Relaxed point defects in PbCaBi4Nb4O18 (Cm)

Each is one defect in a periodic cell, named by the atoms that it adds and removes. Nearby atoms may have rearranged, and its site needn't be the most stable one. Unless it was free, the lattice is the bulk crystal's, which may come from another functional.

Bi in place of one O atom (Bi17Ca4Nb16O71Pb4, charge -3), loosely relaxed in r2SCAN:
112
Lattice="-11.0685 0 -0.1305 -5.4998 0 11.0956 -2.7499 12.4864 5.5478" pbc="T T T"
Pb -5.302 0.04 -0.028
Pb -0.091 0.009 0.016
O -9.951 2.192 0.867
O -7.211 1.533 1.368
O -1.655 1.658 1.491
O -11.412 3.961 2.295
O -4.937 0.076 2.43
O -5.852 3.887 2.423
O -10.815 0.129 2.665
Nb -5.424 2.037 2.721
Nb -10.974 2.111 2.668
Bi -2.553 4.867 2.921
Bi -8.046 4.876 2.98
O -9.372 2.284 3.654
O -3.879 2.24 3.789
O -6.736 1.639 4.061
O -12.271 1.907 4.101
O -12.363 6.044 4.061
O -4.069 6.023 4.168
O -9.486 6.092 4.155
O -6.758 6.164 4.213
O -8.622 0.045 5.209
O -2.937 0.053 5.337
O -7.771 3.903 5.297
O -5.056 8.478 5.29
Nb -5.453 10.302 5.417
Nb -10.922 11.03 5.374
Nb -13.778 2.123 5.481
Nb -8.266 2.065 5.502
O -13.378 3.968 5.484
Bi -13.915 7.268 5.648
Bi -11.121 8.375 5.617
Bi -8.302 7.35 5.705
Bi -11.178 4.833 5.828
Bi -5.621 4.822 5.828
O -9.964 2.287 6.376
O -4.445 2.275 6.465
O -6.971 10.261 6.635
O -12.389 10.995 6.724
O -4.22 10.867 6.913
O -9.685 11.052 6.885
O -12.706 1.623 6.999
O -7.176 1.598 6.971
O -12.478 6.132 7.025
O -6.854 6.206 7.047
O -9.559 6.037 7.067
O -4.165 5.999 7.164
O -14.002 8.549 7.778
O -5.981 3.916 7.946
O -10.57 0.08 7.97
O -11.36 3.934 7.963
O -5.068 0.156 8.057
Nb -13.733 10.368 8.086
Nb -10.954 2.063 8.24
O -8.637 8.542 8.155
Nb -8.23 10.373 8.181
Nb -5.39 2.121 8.303
Ca -11.068 12.438 8.427
Bi -13.585 4.901 8.512
Bi -8.054 4.896 8.534
Bi -5.307 7.348 8.531
Ca -5.349 12.446 8.484
Bi -10.75 7.412 8.56
O -9.34 2.222 9.243
O -14.971 2.587 9.226
O -12.239 10.294 9.38
O -6.726 10.381 9.454
O -15.048 10.754 9.513
O -9.528 10.937 9.593
O -6.704 1.753 9.679
O -12.15 1.884 9.707
O -15.02 6.214 9.686
O -9.449 6.127 9.844
O -12.315 6.203 9.823
O -6.734 6.205 9.763
O -14.215 0.324 10.287
O -8.475 0.053 10.792
O -16.191 8.431 10.803
O -10.502 8.523 10.849
Nb -16.491 10.26 10.832
O -7.777 3.949 10.923
Nb -10.945 10.34 10.937
Nb -13.763 2.19 11.011
O -13.33 4.017 10.995
Pb -13.769 12.441 11.045
Nb -8.228 2.122 11.067
Pb -8.17 12.441 11.147
Bi -13.837 7.331 11.243
Bi -16.629 4.851 11.26
Bi -8.299 7.384 11.285
Bi -11.11 4.898 11.366
O -9.939 2.259 11.955
O -12.469 10.284 12.168
O -6.908 10.421 12.274
O -15.225 10.755 12.337
O -15.066 6.009 12.435
O -6.936 6.131 12.499
O -9.721 10.887 12.452
O -12.353 6.249 12.575
O -9.616 6.168 12.558
Ca -16.571 12.236 13.548
O -14.127 8.469 13.713
O -8.504 8.48 13.736
Nb -13.74 10.29 13.686
Nb -8.199 10.322 13.795
Ca -10.948 12.42 13.937
Bi -16.348 7.34 13.99
Bi -10.796 7.37 14.108
O -17.822 10.55 14.91
O -12.233 10.378 14.961
O -15.029 10.968 15.06
O -9.515 10.886 15.164

Bi in place of one O atom (Bi17Ca4Nb16O71Pb4, charge +2, atomic moments summing to 0.8 μB), loosely relaxed in r2SCAN:
112
Lattice="-11.0685 0 -0.1305 -5.4998 0 11.0956 -2.7499 12.4864 5.5478" pbc="T T T"
Pb -5.343 0.094 -0.017
O -7.135 1.598 1.326
O -1.577 1.602 1.423
O -5.019 0.047 2.406
O -11.359 3.913 2.443
O -5.888 3.928 2.482
Nb -10.951 2.077 2.609
Nb -5.442 2.088 2.688
Ca -8.207 0.029 2.856
Bi -8.08 4.985 3.003
Bi -2.471 4.895 3.107
O -9.38 2.122 3.665
O -3.866 2.187 3.73
O -12.265 1.618 3.956
O -6.732 1.658 4.052
O -12.239 6.194 4.153
O -9.488 6.296 4.168
O -4.072 6.047 4.279
O -6.78 6.226 4.28
O -13.287 3.885 5.093
O -2.997 0.016 5.292
O -7.869 3.927 5.286
Nb -10.861 10.882 5.291
Nb -13.776 2.082 5.363
O -5.181 8.485 5.353
Pb -11.005 0.013 5.479
Nb -8.244 2.09 5.465
Nb -5.46 10.34 5.469
Pb -5.422 0.009 5.582
Pb -2.794 12.466 5.624
Bi -8.219 7.425 5.723
Bi -11.179 4.863 5.781
Bi -5.715 4.843 5.888
Bi -3.121 7.295 5.886
Bi -11.395 8.248 6.11
O -9.917 2.212 6.413
O -7.145 10.297 6.431
O -12.535 10.35 6.35
O -4.361 2.28 6.488
O -12.615 1.686 6.843
O -9.929 6.474 6.805
O -7.104 1.596 6.91
O -12.717 5.942 6.861
O -4.315 10.831 6.924
O -9.808 10.999 6.864
O -7.039 6.185 7.035
O -4.324 6.061 7.21
O -14.224 8.534 7.931
O -13.332 12.436 7.939
O -10.612 0.019 7.971
O -5.001 0.052 8.032
O -11.321 3.959 8.013
O -5.979 3.897 8.071
O -8.6 8.578 8.128
Nb -13.682 10.337 8.145
Ca -13.696 0.087 8.174
Nb -10.942 2.113 8.203
Nb -8.158 10.392 8.202
Nb -5.398 2.077 8.28
Ca -8.186 0.01 8.42
Ca -5.39 12.454 8.451
Bi -13.576 4.939 8.571
Bi -8.004 4.869 8.711
Bi -5.298 7.473 8.696
Bi -10.698 7.564 8.95
O -14.919 2.354 9.197
O -12.127 10.172 9.226
O -9.36 2.172 9.257
O -6.594 10.368 9.279
O -14.989 10.793 9.521
O -6.707 1.634 9.63
O -12.29 1.755 9.565
O -9.494 10.864 9.571
O -15.016 6.246 9.767
O -12.278 6.229 9.834
O -9.407 6.159 9.94
O -6.687 6.171 9.852
O -14.192 0.164 10.575
O -11.323 12.46 10.738
O -8.502 0.012 10.782
O -7.71 3.909 10.836
O -16.105 8.527 10.795
Nb -16.492 10.361 10.926
Nb -13.741 2.236 10.994
O -13.344 4.044 11.03
O -10.456 8.579 10.978
Nb -10.913 10.451 11.007
Nb -8.197 2.088 11.051
Bi -16.568 4.929 11.271
Bi -13.824 7.456 11.292
Bi -11.075 4.935 11.448
Bi -8.243 7.451 11.471
O -15.437 2.216 11.921
O -12.629 10.269 11.932
O -9.88 2.278 11.978
O -7.108 10.272 12.027
O -15.368 10.863 12.398
O -15.128 6.177 12.509
O -9.809 10.91 12.493
O -9.594 6.178 12.635
O -6.79 6.218 12.624
O -12.364 6.293 12.618
O -14.119 8.552 13.547
Nb -13.629 10.354 13.643
O -8.516 8.513 13.673
Nb -8.131 10.35 13.812
Bi -16.331 7.421 13.948
Bi -10.79 7.398 14.124
O -17.625 10.381 14.722
O -12.115 10.333 14.774
O -14.971 10.823 15.078
O -9.465 10.782 15.173

Bi in place of one O atom (Bi17Ca4Nb16O71Pb4, charge +4, atomic moments summing to 0.9 μB), loosely relaxed in r2SCAN:
112
Lattice="-11.0685 0 -0.1305 -5.4998 0 11.0956 -2.7499 12.4864 5.5478" pbc="T T T"
O -7.169 1.622 1.322
O -1.598 1.595 1.405
O -5.076 0.114 2.44
O -11.397 3.923 2.426
O -6.08 3.95 2.481
Nb -10.965 2.081 2.614
Nb -5.445 2.105 2.705
Ca -8.203 0.019 2.854
Bi -8.024 5.028 3.035
Bi -2.379 5.027 3.184
O -9.409 2.176 3.684
O -3.899 2.35 3.756
O -12.284 1.632 3.952
O -12.16 6.511 4.003
O -6.745 1.675 4.073
O -9.557 6.884 4.158
O -4.038 6.194 4.321
O -6.775 6.265 4.311
O -8.574 0.01 5.212
O -13.128 3.915 5.204
O -3.011 0.082 5.305
O -7.826 3.936 5.304
Nb -13.792 2.06 5.387
Nb -5.497 10.402 5.442
Nb -11.069 10.727 5.357
Nb -8.22 2.091 5.467
O -5.217 8.483 5.471
Bi -11.085 7.525 5.581
Pb -8.208 12.452 5.599
Pb -2.848 12.483 5.625
Bi -7.891 7.534 5.775
Bi -11.081 4.421 5.931
Bi -5.602 4.825 5.919
Bi -3.206 7.559 5.89
O -9.959 2.286 6.405
O -4.363 2.303 6.5
O -12.566 10.148 6.468
O -7.102 10.337 6.57
O -12.375 6.204 6.744
O -9.656 6.436 6.764
O -7.123 1.599 6.941
O -12.632 1.673 6.864
O -9.859 10.783 6.909
O -4.293 10.864 6.934
O -4.175 6.133 7.147
O -6.85 6.207 7.082
O -13.329 12.456 7.934
O -10.637 0.025 8.033
O -11.374 3.922 7.973
O -14.241 8.521 7.98
O -5.042 0.026 8.071
O -5.929 3.905 8.076
Nb -13.719 10.351 8.125
Ca -13.768 0.05 8.19
Nb -8.223 10.349 8.238
Nb -10.951 1.979 8.259
Nb -5.424 2.043 8.295
O -8.514 8.515 8.29
Ca -5.415 12.427 8.432
Bi -13.531 5.03 8.529
Bi -7.983 4.867 8.681
Bi -5.295 7.448 8.698
Bi -10.687 7.598 8.854
O -14.909 2.226 9.191
O -9.372 2.193 9.257
O -12.198 10.244 9.308
O -6.656 10.434 9.39
O -6.73 1.639 9.647
O -12.284 1.722 9.593
O -15.02 10.822 9.558
O -9.507 10.911 9.603
O -15.023 6.194 9.737
O -12.234 6.256 9.777
O -9.466 6.18 9.873
O -6.712 6.171 9.86
O -14.074 0.05 10.664
O -8.573 0.03 10.802
O -7.752 3.913 10.797
O -13.367 4.042 10.835
O -16.113 8.509 10.874
O -10.518 8.544 10.855
Nb -16.491 10.358 10.889
Nb -13.764 2.231 10.985
Nb -10.975 10.447 10.982
Pb -13.768 12.463 11.005
Nb -8.255 2.094 11.065
Pb -8.208 12.451 11.128
Bi -16.588 4.879 11.246
Bi -13.76 7.458 11.208
Bi -11.079 4.914 11.425
Bi -8.282 7.429 11.377
O -15.451 2.228 11.907
O -9.922 2.345 12.004
O -12.546 10.356 12.077
O -7.021 10.292 12.159
O -15.125 6.179 12.43
O -15.356 10.906 12.429
O -9.783 10.87 12.483
O -9.603 6.146 12.615
O -6.802 6.222 12.56
O -12.38 6.278 12.576
O -14.071 8.53 13.323
Bi -16.311 7.617 13.5
O -8.616 8.497 13.626
Nb -13.755 10.325 13.686
Nb -8.203 10.325 13.776
Ca -10.95 12.428 13.947
Bi -10.742 7.43 14.051
O -17.739 10.238 14.86
O -12.223 10.312 14.897
O -15.063 10.477 15.2
O -9.514 10.791 15.2

Bi in place of one O atom (Bi17Ca4Nb16O71Pb4, charge -2, atomic moments summing to 0.9 μB), loosely relaxed in r2SCAN:
112
Lattice="-11.0685 0 -0.1305 -5.4998 0 11.0956 -2.7499 12.4864 5.5478" pbc="T T T"
Pb -0.083 0.032 0.029
Pb -5.297 0.064 -0.018
O -9.949 2.175 0.863
O -7.2 1.536 1.365
O -1.65 1.662 1.487
O -11.403 3.962 2.284
O -4.929 0.071 2.432
O -5.843 3.888 2.429
O -10.824 0.126 2.66
Nb -5.423 2.041 2.723
Nb -10.974 2.119 2.664
Bi -2.56 4.872 2.897
Bi -8.045 4.873 2.976
O -9.368 2.274 3.65
O -3.873 2.234 3.79
O -6.736 1.638 4.061
O -12.272 1.92 4.099
O -12.366 6.029 4.057
O -4.071 6.018 4.163
O -9.486 6.087 4.152
O -6.758 6.162 4.215
O -8.624 0.04 5.212
O -2.938 0.045 5.344
O -7.775 3.905 5.299
O -5.052 8.494 5.305
Nb -5.45 10.312 5.437
Nb -10.898 11.012 5.4
Nb -13.776 2.135 5.477
Nb -8.264 2.069 5.502
O -13.383 3.972 5.528
Bi -13.918 7.262 5.634
Bi -11.122 8.361 5.604
Bi -8.296 7.344 5.691
Bi -11.177 4.833 5.829
Bi -5.618 4.822 5.824
O -9.965 2.28 6.375
O -4.447 2.26 6.463
O -7.009 10.253 6.601
O -12.408 10.974 6.703
O -4.244 10.866 6.928
O -9.695 11.057 6.91
O -12.691 1.621 6.985
O -7.172 1.605 6.969
O -12.472 6.139 7.029
O -6.85 6.208 7.046
O -9.559 6.043 7.063
O -4.163 6.005 7.156
O -13.993 8.564 7.766
O -10.567 0.068 7.965
O -11.351 3.933 7.975
O -5.965 3.92 7.958
O -5.074 0.143 8.056
Nb -13.725 10.372 8.1
Nb -10.956 2.064 8.235
O -8.635 8.555 8.166
Nb -8.216 10.375 8.2
Nb -5.392 2.122 8.3
Ca -11.071 12.467 8.437
Bi -13.589 4.904 8.5
Bi -8.058 4.901 8.528
Bi -5.314 7.346 8.521
Ca -5.341 12.473 8.499
Bi -10.76 7.41 8.553
O -9.343 2.203 9.245
O -14.959 2.551 9.218
O -12.227 10.301 9.358
O -6.704 10.373 9.436
O -15.046 10.737 9.524
O -9.524 10.927 9.593
O -6.706 1.751 9.678
O -12.168 1.857 9.691
O -15.024 6.218 9.679
O -9.453 6.129 9.839
O -12.319 6.201 9.823
O -6.739 6.212 9.761
O -14.225 0.291 10.312
O -8.477 0.045 10.798
O -16.189 8.443 10.825
O -10.506 8.537 10.849
O -7.784 3.954 10.926
Nb -16.488 10.267 10.857
Nb -13.757 2.186 11.008
O -13.331 4.009 10.999
Nb -10.94 10.349 10.956
Nb -8.225 2.129 11.066
Pb -13.772 12.463 11.051
Bi -16.623 4.856 11.248
Bi -13.833 7.327 11.236
Pb -8.161 12.463 11.156
Bi -8.295 7.384 11.272
Bi -11.108 4.9 11.36
O -9.938 2.256 11.956
O -12.507 10.26 12.13
O -6.947 10.401 12.239
O -15.066 6.009 12.43
O -15.249 10.764 12.36
O -6.932 6.135 12.493
O -9.75 10.885 12.456
O -12.35 6.249 12.576
O -9.613 6.171 12.554
Ca -16.563 12.285 13.577
O -14.135 8.485 13.724
O -8.508 8.488 13.748
Nb -13.727 10.296 13.693
Nb -8.19 10.323 13.811
Bi -16.352 7.326 13.983
Ca -10.944 12.45 13.953
Bi -10.798 7.365 14.099
O -12.216 10.371 14.933
O -17.805 10.527 14.882
O -15.027 10.953 15.071
O -9.52 10.874 15.164

Bi in place of one Ca atom (Bi17Ca3Nb16O72Pb4, charge +3), loosely relaxed in r2SCAN:
112
Lattice="-11.0685 0 -0.1305 -5.4998 0 11.0956 -2.7499 12.4864 5.5478" pbc="T T T"
Pb -11.013 0.002 -0.056
O -7.015 1.512 1.252
O -1.589 1.604 1.366
O -5.006 0.001 2.225
O -10.631 0.003 2.387
O -11.41 3.957 2.466
O -5.867 3.97 2.53
Nb -11.031 2.132 2.621
Nb -5.422 2.166 2.637
Ca -2.674 0.002 2.903
Bi -8.057 5.014 3.024
Bi -2.511 5.001 3.117
O -9.411 2.135 3.652
O -3.893 2.119 3.736
O -6.772 1.613 3.961
O -12.296 1.674 3.982
O -9.536 6.215 4.249
O -12.299 6.263 4.24
O -4.001 6.214 4.328
O -6.763 6.261 4.281
O -8.558 0.001 5.147
O -13.357 3.921 5.22
O -10.516 8.61 5.19
O -3.011 0.001 5.299
O -7.794 3.938 5.259
Nb -13.769 2.099 5.431
O -5.072 8.512 5.372
Nb -11.034 10.401 5.373
Pb -10.995 0.002 5.515
Nb -8.218 2.14 5.455
Nb -5.478 10.309 5.453
Pb -5.427 0.001 5.575
Pb -8.299 12.485 5.636
Bi -13.873 7.44 5.749
Bi -11.125 4.993 5.777
Bi -5.564 5.015 5.849
Bi -8.339 7.455 5.797
O -9.898 2.259 6.396
O -12.601 10.249 6.424
O -7.178 10.218 6.392
O -4.389 2.235 6.497
O -9.765 10.979 6.799
O -12.633 1.633 6.909
O -7.087 1.637 6.916
O -4.336 10.884 6.915
O -9.665 6.193 7.03
O -12.423 6.261 7.004
O -4.126 6.2 7.108
O -6.889 6.268 7.067
O -10.492 0.001 7.888
O -5.067 0 8.01
O -14.158 8.531 8.021
O -11.429 3.889 8.083
O -8.615 8.518 8.076
Nb -10.886 2.093 8.188
O -5.852 3.917 8.156
Nb -8.171 10.322 8.185
Nb -13.783 10.354 8.167
Ca -13.717 0.001 8.322
Nb -5.422 2.098 8.264
Ca -8.169 0.001 8.403
Bi -11.036 12.485 8.441
Bi -13.563 4.985 8.557
Bi -8.033 5.017 8.599
Bi -10.808 7.473 8.571
Bi -5.26 7.486 8.664
O -14.829 2.138 9.146
O -9.284 2.25 9.18
O -12.161 10.359 9.199
O -6.643 10.369 9.285
O -15.047 10.816 9.529
O -9.523 10.875 9.508
O -12.01 1.446 9.708
O -6.731 1.601 9.655
O -15.048 6.225 9.787
O -9.513 6.226 9.829
O -12.285 6.272 9.796
O -6.751 6.272 9.876
O -14.089 0.002 10.677
O -8.913 0.003 10.733
O -13.265 3.876 10.732
O -10.546 8.55 10.807
O -16.105 8.568 10.768
Nb -13.782 2.085 10.922
O -7.819 3.976 10.916
Nb -8.229 2.178 11.002
Nb -10.969 10.347 11.002
Nb -16.518 10.39 10.979
Bi -16.624 5.043 11.3
Bi -11.089 5.032 11.343
Bi -13.876 7.492 11.324
Bi -8.313 7.47 11.396
O -9.927 2.276 11.941
O -12.648 10.228 11.944
O -15.351 2.241 11.971
O -7.137 10.253 12.047
O -9.837 10.849 12.464
O -15.382 10.856 12.458
O -15.174 6.226 12.553
O -9.64 6.219 12.614
O -12.415 6.293 12.577
O -6.876 6.287 12.656
O -14.179 8.598 13.633
O -8.602 8.57 13.706
Nb -13.637 10.394 13.735
Nb -8.173 10.388 13.81
Bi -16.313 7.502 14.104
Bi -10.784 7.466 14.146
O -12.035 10.241 14.73
O -17.579 10.35 14.696
O -9.481 10.886 15.203
O -14.762 11.041 15.256

Bi in place of one Ca atom (Bi17Ca3Nb16O72Pb4, charge +1), loosely relaxed in r2SCAN:
112
Lattice="-11.0685 0 -0.1305 -5.4998 0 11.0956 -2.7499 12.4864 5.5478" pbc="T T T"
Pb -10.978 0 -0.075
Pb -5.453 0 0.005
O -7.09 1.669 1.328
O -1.556 1.628 1.416
O -10.565 0 2.385
O -5.061 0 2.435
O -11.379 3.974 2.486
O -5.844 3.959 2.545
Nb -10.994 2.147 2.6
Nb -5.406 2.13 2.663
Bi -8.257 0 2.902
Ca -2.677 0 2.894
Bi -8.02 5.015 3.032
Bi -2.497 5.001 3.12
O -9.369 2.142 3.635
O -3.842 2.174 3.726
O -6.748 1.647 4.024
O -12.257 1.666 3.976
O -9.5 6.228 4.249
O -12.283 6.267 4.228
O -3.969 6.231 4.319
O -6.743 6.274 4.295
O -8.567 0 5.129
O -3.018 0.001 5.246
O -13.325 3.929 5.227
O -10.571 8.548 5.223
O -7.798 3.954 5.301
O -5.013 8.564 5.306
Nb -13.764 2.102 5.395
Nb -10.997 10.372 5.406
Pb -11.007 0.001 5.509
Nb -8.228 2.148 5.468
Nb -5.447 10.386 5.478
Pb -5.434 -0.001 5.554
Bi -11.116 4.988 5.802
Bi -13.861 7.467 5.753
Bi -8.332 7.464 5.823
Bi -5.562 5.005 5.87
O -9.913 2.245 6.389
O -12.664 10.245 6.382
O -7.123 10.242 6.449
O -4.383 2.237 6.461
O -12.632 1.609 6.86
O -7.114 1.608 6.919
O -9.84 10.817 6.877
O -9.651 6.199 7.036
O -12.413 6.274 7.005
O -4.305 10.858 6.964
O -4.119 6.214 7.099
O -6.884 6.273 7.072
O -10.553 0 7.936
O -5.037 0 8.001
O -11.386 3.933 8.014
O -14.129 8.512 8.037
O -5.854 3.932 8.082
O -8.593 8.527 8.096
Nb -13.744 10.339 8.148
Nb -10.947 2.098 8.192
Nb -5.41 2.098 8.247
Nb -8.156 10.355 8.212
Ca -13.717 0 8.351
Ca -8.178 0 8.428
Bi -13.541 4.986 8.576
Bi -8.004 4.982 8.635
Bi -10.77 7.473 8.581
Bi -5.246 7.485 8.668
O -14.905 2.169 9.17
O -9.369 2.175 9.246
O -12.119 10.345 9.184
O -6.592 10.313 9.274
O -12.245 1.651 9.549
O -15.008 10.821 9.524
O -6.711 1.645 9.616
O -9.498 10.839 9.573
O -15.033 6.219 9.777
O -9.493 6.213 9.843
O -12.25 6.258 9.796
O -6.719 6.256 9.868
O -14.063 0 10.723
O -8.531 0 10.791
O -13.32 3.938 10.771
O -16.076 8.558 10.774
O -7.762 3.921 10.854
O -10.548 8.532 10.85
Nb -16.514 10.385 10.943
Nb -13.747 2.114 10.954
Nb -8.198 2.1 11.025
Nb -10.978 10.338 11.016
Bi -16.61 5.017 11.299
Bi -11.082 5.021 11.369
Bi -13.867 7.497 11.35
Bi -8.312 7.48 11.418
O -15.415 2.241 11.928
O -12.662 10.242 11.939
O -9.874 2.244 11.994
O -7.131 10.249 12.01
O -15.382 10.878 12.408
O -9.863 10.878 12.467
O -15.163 6.211 12.554
O -9.633 6.212 12.62
O -12.4 6.287 12.583
O -6.869 6.271 12.646
O -14.135 8.553 13.564
O -8.603 8.554 13.632
Nb -13.697 10.388 13.74
Nb -8.16 10.388 13.795
Bi -16.29 7.502 14.123
Bi -10.754 7.504 14.182
O -17.656 10.318 14.719
O -12.12 10.313 14.795
O -14.996 10.837 15.097
O -9.462 10.842 15.164

Bi in place of one Nb atom (Bi17Ca4Nb15O72Pb4, charge -2), loosely relaxed in r2SCAN:
112
Lattice="-11.0685 0 -0.1305 -5.4998 0 11.0956 -2.7499 12.4864 5.5478" pbc="T T T"
Pb -5.477 0.015 -0.028
O -7.112 1.614 1.292
O -1.624 1.591 1.407
O -11.437 3.942 2.41
O -5.842 3.957 2.529
Nb -10.992 2.114 2.558
Nb -5.397 2.122 2.621
Ca -8.189 0.037 2.8
Bi -8.009 5.03 3.145
Bi -2.504 5.008 3.122
O -9.356 2.217 3.45
O -3.811 2.17 3.667
O -6.632 1.548 3.945
O -12.241 1.645 3.98
O -12.26 6.242 4.224
O -9.528 6.254 4.252
O -3.95 6.274 4.296
O -6.692 6.38 4.261
O -13.312 3.917 5.222
O -7.767 4.299 5.317
O -10.535 8.541 5.299
O -4.991 8.566 5.31
Nb -13.774 2.093 5.389
Pb -11.015 0.034 5.524
Bi -8.236 2.194 5.463
Nb -11.001 10.378 5.452
Nb -5.475 10.388 5.507
Pb -13.734 12.483 5.467
Bi -11.117 5.014 5.824
Bi -5.638 5.052 5.84
Bi -13.892 7.52 5.787
Bi -8.379 7.518 5.869
O -4.407 2.242 6.425
O -10.31 2.339 6.362
O -12.688 10.203 6.37
O -7.158 10.178 6.41
O -12.749 1.606 6.914
O -9.869 10.867 6.917
O -12.45 6.276 7.011
O -4.365 10.863 6.975
O -6.934 1.368 7.121
O -9.648 6.213 7.067
O -4.132 6.249 7.114
O -6.859 6.351 7.117
O -13.335 12.439 7.924
O -7.742 12.442 7.927
O -14.199 8.547 7.956
O -5.867 3.935 8.076
O -8.63 8.551 8.05
Nb -5.455 2.102 8.22
Nb -10.956 2.16 8.17
O -11.419 3.997 8.188
Nb -13.7 10.377 8.174
Nb -8.17 10.405 8.231
Ca -5.403 12.482 8.453
Bi -13.563 5.024 8.571
Bi -8.036 5.05 8.612
Bi -5.255 7.525 8.65
Bi -10.782 7.559 8.655
O -14.885 2.1 9.15
O -9.313 2.159 9.153
O -12.132 10.14 9.175
O -6.581 10.288 9.262
O -14.997 10.811 9.543
O -12.269 1.624 9.565
O -9.452 10.804 9.595
O -6.649 1.669 9.721
O -15.052 6.249 9.775
O -9.508 6.227 9.84
O -12.297 6.305 9.814
O -6.738 6.278 9.874
O -11.402 12.291 10.636
O -13.361 3.95 10.811
O -10.519 8.528 10.771
O -16.079 8.564 10.785
O -5.773 12.478 10.781
Nb -13.76 2.119 10.913
O -7.81 3.94 10.872
Nb -16.521 10.389 10.946
Nb -8.197 2.11 10.994
Nb -11.004 10.388 11.026
Pb -8.217 12.481 11.145
Bi -16.635 5.03 11.309
Bi -11.118 5.051 11.375
Bi -13.879 7.517 11.369
Bi -8.337 7.521 11.429
O -15.478 2.19 11.845
O -9.92 2.219 11.905
O -12.676 10.162 11.962
O -7.133 10.209 11.999
O -15.403 10.868 12.426
O -15.214 6.243 12.543
O -9.859 10.818 12.489
O -9.646 6.224 12.609
O -12.397 6.333 12.585
O -6.889 6.284 12.655
O -13.321 12.462 13.504
O -14.172 8.544 13.582
O -8.557 8.531 13.604
O -7.672 12.388 13.594
Nb -13.705 10.383 13.746
Nb -8.122 10.388 13.827
Ca -16.444 12.485 13.935
Ca -10.943 12.431 13.999
Bi -16.31 7.512 14.126
Bi -10.729 7.565 14.165
O -17.629 10.2 14.749
O -12.116 10.278 14.774
O -14.995 10.8 15.124
O -9.451 10.802 15.165
O -16.839 12.428 16.278
O -11.302 12.457 16.301

Bi in place of one Nb atom (Bi17Ca4Nb15O72Pb4, charge -1, atomic moments summing to 0.9 μB), loosely relaxed in r2SCAN:
112
Lattice="-11.0685 0 -0.1305 -5.4998 0 11.0956 -2.7499 12.4864 5.5478" pbc="T T T"
Pb -5.471 0.007 -0.028
O -7.11 1.613 1.3
O -1.608 1.6 1.409
O -11.429 3.943 2.422
O -5.856 3.947 2.535
Nb -10.993 2.115 2.566
Nb -5.397 2.121 2.621
Ca -8.197 0.021 2.793
Bi -8.026 5.017 3.099
Bi -2.501 5.008 3.126
O -9.353 2.214 3.493
O -3.82 2.168 3.679
O -12.244 1.65 3.976
O -6.652 1.555 3.965
O -12.263 6.252 4.224
O -9.523 6.245 4.256
O -6.718 6.325 4.277
O -3.964 6.256 4.311
O -13.321 3.923 5.212
O -7.799 4.212 5.327
O -10.539 8.545 5.283
O -5.003 8.558 5.317
Nb -13.772 2.098 5.384
Bi -8.226 2.135 5.433
Nb -11.001 10.382 5.442
Pb -11.025 0.021 5.524
Nb -5.474 10.385 5.507
Pb -13.737 12.479 5.467
Bi -11.108 5.018 5.809
Bi -5.608 5.04 5.845
Bi -13.889 7.517 5.793
Bi -8.369 7.525 5.86
O -4.399 2.239 6.438
O -10.195 2.295 6.354
O -12.684 10.213 6.371
O -7.157 10.192 6.42
O -12.705 1.623 6.892
O -9.872 10.868 6.909
O -12.435 6.281 7.011
O -4.357 10.858 6.975
O -6.995 1.419 7.073
O -9.652 6.222 7.06
O -4.131 6.236 7.113
O -6.869 6.328 7.101
O -13.341 12.449 7.919
O -7.76 12.448 7.939
O -14.175 8.545 7.966
O -5.864 3.932 8.087
O -11.403 3.978 8.145
O -8.633 8.553 8.05
Nb -10.948 2.142 8.175
Nb -5.444 2.105 8.227
Nb -13.707 10.385 8.171
Nb -8.178 10.404 8.23
Ca -13.702 0.004 8.37
Ca -5.408 12.479 8.452
Bi -13.552 5.019 8.568
Bi -8.033 5.044 8.615
Bi -10.782 7.544 8.63
Bi -5.247 7.519 8.657
O -14.895 2.122 9.149
O -9.332 2.157 9.183
O -12.131 10.22 9.19
O -6.595 10.294 9.272
O -15.008 10.803 9.537
O -12.264 1.631 9.554
O -9.471 10.822 9.592
O -6.669 1.658 9.691
O -15.043 6.242 9.775
O -9.509 6.235 9.839
O -12.281 6.292 9.812
O -6.734 6.277 9.87
O -11.391 12.395 10.676
O -13.346 3.942 10.804
O -10.536 8.546 10.802
O -16.083 8.555 10.786
O -5.767 12.481 10.791
Nb -13.754 2.114 10.926
O -7.799 3.934 10.872
Nb -16.522 10.381 10.947
Nb -8.193 2.107 11
Nb -10.996 10.386 11.014
Pb -8.2 12.475 11.138
Bi -16.632 5.032 11.305
Bi -11.107 5.046 11.368
Bi -13.877 7.513 11.368
Bi -8.335 7.521 11.439
O -15.462 2.2 11.863
O -9.91 2.223 11.927
O -12.671 10.2 11.954
O -7.136 10.214 12.005
O -15.404 10.863 12.426
O -9.865 10.838 12.478
O -15.2 6.233 12.551
O -9.65 6.225 12.613
O -12.405 6.311 12.586
O -6.884 6.289 12.654
O -13.323 12.463 13.506
O -14.156 8.542 13.573
O -8.589 8.537 13.61
O -7.714 12.415 13.584
Nb -13.702 10.385 13.745
Nb -8.139 10.389 13.821
Ca -10.946 12.435 13.994
Bi -16.302 7.516 14.127
Bi -10.743 7.544 14.181
O -17.644 10.224 14.74
O -12.119 10.282 14.782
O -14.997 10.805 15.116
O -9.458 10.804 15.168
O -16.837 12.44 16.266
O -11.298 12.46 16.312
